Relaxed structures: Fm-3m NaF(100) on P-43m Cu3NbSe4(110)

9 cells of NaF(100) on 2 of Cu3NbSe4(110), with [011] along [1-11]; the film is strained by +1.0% and −4.8% in the plane and +0.8% along its normal. The learned potential PET-MAD placed the film on the substrate, for up to three pairs of terminations. DFT then relaxed up to 6 Å on each side of the interface, with the rest of the substrate held and the rest of the film rigid, and the same atoms of each slab alone.

The interface (36 Cu, 72 F, 72 Na, 12 Nb and 48 Se atoms), relaxed in r2SCAN+rVV10:
240
Lattice="5.6223 7.9511 0 -5.6223 7.9511 0 0 0 56" pbc="T T F"
Se -1.326 8.188 6.775
Se 4.296 8.188 6.775
Cu -2.569 10.069 7.269
Cu 3.053 10.069 7.269
Se -4.226 5.998 8.746
Se 1.396 5.998 8.746
Nb -2.81 7.944 8.745
Nb 2.812 7.944 8.745
Cu 0.006 0.035 8.793
Cu 0.006 7.986 8.793
Se 1.383 2.058 8.884
Se 1.383 10.009 8.884
Cu -2.863 5.951 10.742
Cu 2.759 5.951 10.742
Se -1.397 3.978 10.76
Se -1.414 7.911 10.759
Se 4.208 7.911 10.759
Cu -2.77 9.911 10.805
Cu 2.852 9.911 10.805
Se -1.397 11.929 10.76
Se 1.397 1.975 12.757
Nb -2.811 3.975 12.757
Cu 0 3.976 12.757
Nb 2.811 3.975 12.757
Se -4.225 5.976 12.757
Se 1.397 5.976 12.757
Se 1.397 9.926 12.757
Cu 0 11.927 12.757
Cu -2.811 5.963 14.744
Cu 2.811 5.963 14.744
Se -1.397 7.951 14.732
Se 4.225 7.951 14.732
Cu -2.811 9.939 14.744
Cu 2.811 9.939 14.744
Se -1.397 3.975 14.757
Se -1.397 11.927 14.757
Cu 0 0 16.732
Se 1.397 2 16.732
Se 1.397 5.951 16.732
Nb -2.811 7.951 16.732
Cu 0 7.951 16.732
Nb 2.811 7.951 16.732
Se 1.397 9.951 16.732
Se 1.397 13.902 16.732
Se -1.397 3.975 18.707
Cu -2.811 5.963 18.72
Cu 2.811 5.963 18.72
Se -1.397 7.951 18.732
Se 4.225 7.951 18.732
Cu -2.811 9.939 18.72
Cu 2.811 9.939 18.72
Se -1.397 11.927 18.707
Se 1.397 1.975 20.708
Nb -2.811 3.976 20.708
Cu 0 3.976 20.708
Nb 2.811 3.975 20.708
Se -4.225 5.976 20.708
Se 1.397 5.976 20.708
Se 1.397 9.926 20.708
Cu 0 11.927 20.708
Se -1.397 3.975 22.708
Cu -2.811 5.963 22.695
Cu 2.811 5.963 22.695
Se -1.397 7.951 22.683
Se 4.225 7.951 22.683
Cu -2.811 9.939 22.695
Cu 2.811 9.939 22.695
Se -1.397 11.927 22.708
Cu 0 0 24.683
Se 1.397 2 24.683
Se 1.397 5.951 24.683
Nb -2.811 7.951 24.683
Cu 0 7.951 24.683
Nb 2.811 7.951 24.683
Se 1.397 9.951 24.683
Se 1.397 13.902 24.683
Se -1.442 3.942 26.568
Cu -2.754 9.985 26.638
Se -1.361 11.993 26.631
Cu -2.781 5.969 26.706
Cu 2.813 5.98 26.654
Se -1.381 7.964 26.672
Se 4.222 7.964 26.687
Cu 2.751 9.915 26.663
Cu 0.056 3.882 28.448
Nb 2.836 4.031 28.631
Se 1.296 5.988 28.561
Se -4.09 9.946 28.634
Se 1.315 9.973 28.618
Nb 2.857 11.83 28.638
Cu 0.058 12.066 28.614
Se -4.021 6.015 28.85
Se -1.21 3.656 30.485
Cu 2.545 5.942 30.534
Se -1.367 12.254 30.585
Cu -2.611 5.545 30.695
F 2.114 6.811 32.278
F -2.41 6.062 32.604
Na 1.714 9.166 32.772
Na -0.132 6.435 32.867
Na 0.432 2.052 33.009
Na -2.667 8.272 33.031
Na 4.244 7.341 33.069
F -4.834 7.771 33.115
F -0.435 8.615 33.074
Na -0.807 10.869 33.133
F 1.39 11.338 33.146
Na 0.978 13.506 33.062
Na -2.045 3.75 33.198
Na 2.346 4.602 33.164
F 3.864 9.495 33.188
F -2.999 10.402 33.213
F 0.153 4.295 33.257
F -1.158 13.129 33.385
F -0.158 6.455 35.321
F 0.438 2.031 35.441
F -2.054 3.827 35.444
F 4.175 7.332 35.438
Na -4.867 7.784 35.386
F -2.659 8.188 35.383
Na -0.476 8.659 35.359
F 1.701 9.064 35.373
Na 3.878 9.539 35.424
Na -2.997 10.416 35.441
Na 1.379 11.285 35.405
F 1.123 13.524 35.409
Na 0.148 4.235 35.46
F 2.322 4.711 35.47
Na -2.338 6.019 35.457
Na 2.014 6.895 35.506
F -0.803 10.852 35.46
Na -1.089 13.073 35.527
Na 0.446 2.029 37.73
Na -2.05 3.797 37.739
F 0.138 4.249 37.743
F -2.345 6.012 37.733
Na -0.17 6.453 37.727
Na 4.208 7.341 37.742
F -4.853 7.771 37.723
Na -2.671 8.22 37.717
F -0.483 8.646 37.712
Na 1.696 9.104 37.718
F 3.879 9.543 37.736
F -2.987 10.421 37.742
Na -0.797 10.855 37.739
F 1.388 11.308 37.727
Na 1.089 13.518 37.728
Na 2.33 4.676 37.756
F 2.012 6.892 37.751
F -1.102 13.077 37.769
F 0.454 2.032 40.04
F -2.045 3.799 40.04
Na 0.142 4.241 40.04
F 2.328 4.682 40.04
Na -2.357 6.007 40.04
F -0.171 6.449 40.04
Na 2.016 6.891 40.04
F 4.202 7.333 40.04
Na -4.856 7.774 40.04
F -2.669 8.216 40.04
Na -0.483 8.658 40.04
F 1.703 9.1 40.04
Na 3.89 9.541 40.04
Na -2.982 10.425 40.04
F -0.795 10.867 40.04
Na 1.391 11.308 40.04
Na -1.108 13.075 40.04
F 1.079 13.517 40.04
Na 0.454 2.032 42.331
Na -2.045 3.799 42.331
F 0.142 4.241 42.331
Na 2.328 4.682 42.331
F -2.357 6.007 42.331
Na -0.171 6.449 42.331
F 2.016 6.891 42.331
Na 4.202 7.333 42.331
F -4.856 7.774 42.331
Na -2.669 8.216 42.331
F -0.483 8.658 42.331
Na 1.703 9.1 42.331
F 3.89 9.541 42.331
F -2.982 10.425 42.331
Na -0.795 10.867 42.331
F 1.391 11.308 42.331
F -1.108 13.075 42.331
Na 1.079 13.517 42.331
F 0.454 2.032 44.623
F -2.045 3.799 44.623
Na 0.142 4.241 44.623
F 2.328 4.682 44.623
Na -2.357 6.007 44.623
F -0.171 6.449 44.623
Na 2.016 6.891 44.623
F 4.202 7.333 44.623
Na -4.856 7.774 44.623
F -2.669 8.216 44.623
Na -0.483 8.658 44.623
F 1.703 9.1 44.623
Na 3.89 9.541 44.623
Na -2.982 10.425 44.623
F -0.795 10.867 44.623
Na 1.391 11.308 44.623
Na -1.108 13.075 44.623
F 1.079 13.517 44.623
Na 0.448 2.036 46.93
Na -2.051 3.803 46.93
F 0.134 4.245 46.923
Na 2.322 4.686 46.93
F -2.364 6.012 46.923
Na -0.177 6.453 46.93
F 2.008 6.895 46.923
Na 4.196 7.337 46.93
F -4.863 7.779 46.923
Na -2.676 8.22 46.93
F -0.49 8.662 46.923
Na 1.697 9.103 46.93
F 3.882 9.546 46.923
F -2.989 10.429 46.923
Na -0.802 10.87 46.93
F 1.384 11.312 46.923
F -1.115 13.079 46.923
Na 1.072 13.521 46.93
Na 0.141 4.239 49.216
Na -2.358 6.006 49.216
Na 2.015 6.889 49.216
Na -4.856 7.773 49.216
Na -0.484 8.656 49.216
Na 3.889 9.54 49.216
Na -2.982 10.423 49.216
Na 1.39 11.307 49.216
Na -1.108 13.073 49.216
F 0.453 2.031 49.255
F -2.046 3.798 49.255
F 2.327 4.681 49.255
F -0.172 6.448 49.255
F 4.201 7.332 49.255
F -2.671 8.215 49.255
F 1.702 9.098 49.255
F -0.796 10.865 49.255
F 1.078 13.516 49.255

The strained slab of Fm-3m NaF(100) alone (72 F and 72 Na atoms), relaxed in r2SCAN+rVV10:
144
Lattice="5.6223 7.9511 0 -5.6223 7.9511 0 0 0 30.24" pbc="T T F"
Na 0.451 2.039 7.077
Na -2.049 3.805 7.076
F 0.139 4.248 7.061
Na 2.325 4.689 7.077
F -2.361 6.014 7.06
Na -0.175 6.457 7.077
F 2.012 6.898 7.06
Na 4.199 7.339 7.076
F -4.859 7.782 7.062
Na -2.673 8.222 7.079
F -0.487 8.665 7.062
Na 1.699 9.107 7.076
F 3.886 9.548 7.06
F -2.985 10.432 7.061
Na -0.799 10.874 7.078
F 1.388 11.315 7.06
F -1.111 13.082 7.061
Na 1.075 13.524 7.077
F 0.451 2.039 9.376
F -2.048 3.806 9.375
Na 0.138 4.248 9.372
F 2.325 4.69 9.376
Na -2.361 6.014 9.372
F -0.174 6.457 9.376
Na 2.011 6.899 9.372
F 4.198 7.34 9.376
Na -4.86 7.782 9.373
F -2.673 8.223 9.377
Na -0.486 8.666 9.373
F 1.7 9.107 9.376
Na 3.887 9.548 9.371
Na -2.986 10.432 9.373
F -0.799 10.875 9.377
Na 1.388 11.316 9.371
Na -1.111 13.084 9.372
F 1.076 13.525 9.376
Na 0.45 2.039 11.681
Na -2.048 3.805 11.68
F 0.139 4.248 11.68
Na 2.325 4.69 11.681
F -2.36 6.014 11.68
Na -0.174 6.457 11.68
F 2.013 6.899 11.68
Na 4.198 7.34 11.68
F -4.859 7.782 11.68
Na -2.673 8.223 11.68
F -0.486 8.665 11.68
Na 1.7 9.107 11.68
F 3.887 9.548 11.679
F -2.985 10.432 11.68
Na -0.799 10.874 11.681
F 1.388 11.316 11.68
F -1.11 13.083 11.68
Na 1.076 13.524 11.68
F 0.452 2.039 13.983
F -2.047 3.806 13.983
Na 0.139 4.248 13.983
F 2.326 4.69 13.983
Na -2.359 6.015 13.983
F -0.173 6.457 13.983
Na 2.013 6.898 13.983
F 4.2 7.34 13.983
Na -4.858 7.782 13.983
F -2.672 8.224 13.983
Na -0.485 8.665 13.983
F 1.701 9.107 13.983
Na 3.887 9.549 13.983
Na -2.984 10.432 13.983
F -0.798 10.874 13.983
Na 1.389 11.316 13.983
Na -1.11 13.083 13.983
F 1.076 13.524 13.983
Na 0.452 2.039 16.275
Na -2.047 3.806 16.275
F 0.139 4.248 16.275
Na 2.326 4.69 16.275
F -2.359 6.015 16.275
Na -0.173 6.457 16.275
F 2.013 6.898 16.275
Na 4.2 7.34 16.275
F -4.858 7.782 16.275
Na -2.672 8.224 16.275
F -0.485 8.665 16.275
Na 1.701 9.107 16.275
F 3.887 9.549 16.275
F -2.984 10.432 16.275
Na -0.798 10.874 16.275
F 1.389 11.316 16.275
F -1.11 13.083 16.275
Na 1.076 13.524 16.275
F 0.452 2.039 18.566
F -2.047 3.806 18.566
Na 0.139 4.248 18.566
F 2.326 4.69 18.566
Na -2.359 6.015 18.566
F -0.173 6.457 18.566
Na 2.013 6.898 18.566
F 4.2 7.34 18.566
Na -4.858 7.782 18.566
F -2.672 8.224 18.566
Na -0.485 8.665 18.566
F 1.701 9.107 18.566
Na 3.887 9.549 18.566
Na -2.984 10.432 18.566
F -0.798 10.874 18.566
Na 1.389 11.316 18.566
Na -1.11 13.083 18.566
F 1.076 13.524 18.566
Na 0.445 2.043 20.873
Na -2.053 3.81 20.873
F 0.132 4.252 20.866
Na 2.319 4.694 20.873
F -2.367 6.019 20.866
Na -0.179 6.461 20.873
F 2.006 6.903 20.866
Na 4.193 7.344 20.873
F -4.866 7.786 20.866
Na -2.678 8.227 20.873
F -0.493 8.67 20.866
Na 1.695 9.111 20.873
F 3.88 9.553 20.866
F -2.991 10.436 20.866
Na -0.804 10.878 20.873
F 1.381 11.32 20.866
F -1.117 13.087 20.866
Na 1.07 13.528 20.873
F 0.451 2.038 23.198
F -2.048 3.805 23.198
Na 0.139 4.247 23.159
F 2.325 4.689 23.198
Na -2.36 6.013 23.159
F -0.174 6.456 23.198
Na 2.013 6.897 23.159
F 4.199 7.339 23.198
Na -4.859 7.78 23.159
F -2.673 8.223 23.198
Na -0.486 8.664 23.159
F 1.7 9.106 23.198
Na 3.887 9.547 23.159
Na -2.985 10.431 23.159
F -0.799 10.873 23.198
Na 1.388 11.314 23.159
Na -1.111 13.081 23.159
F 1.075 13.523 23.198
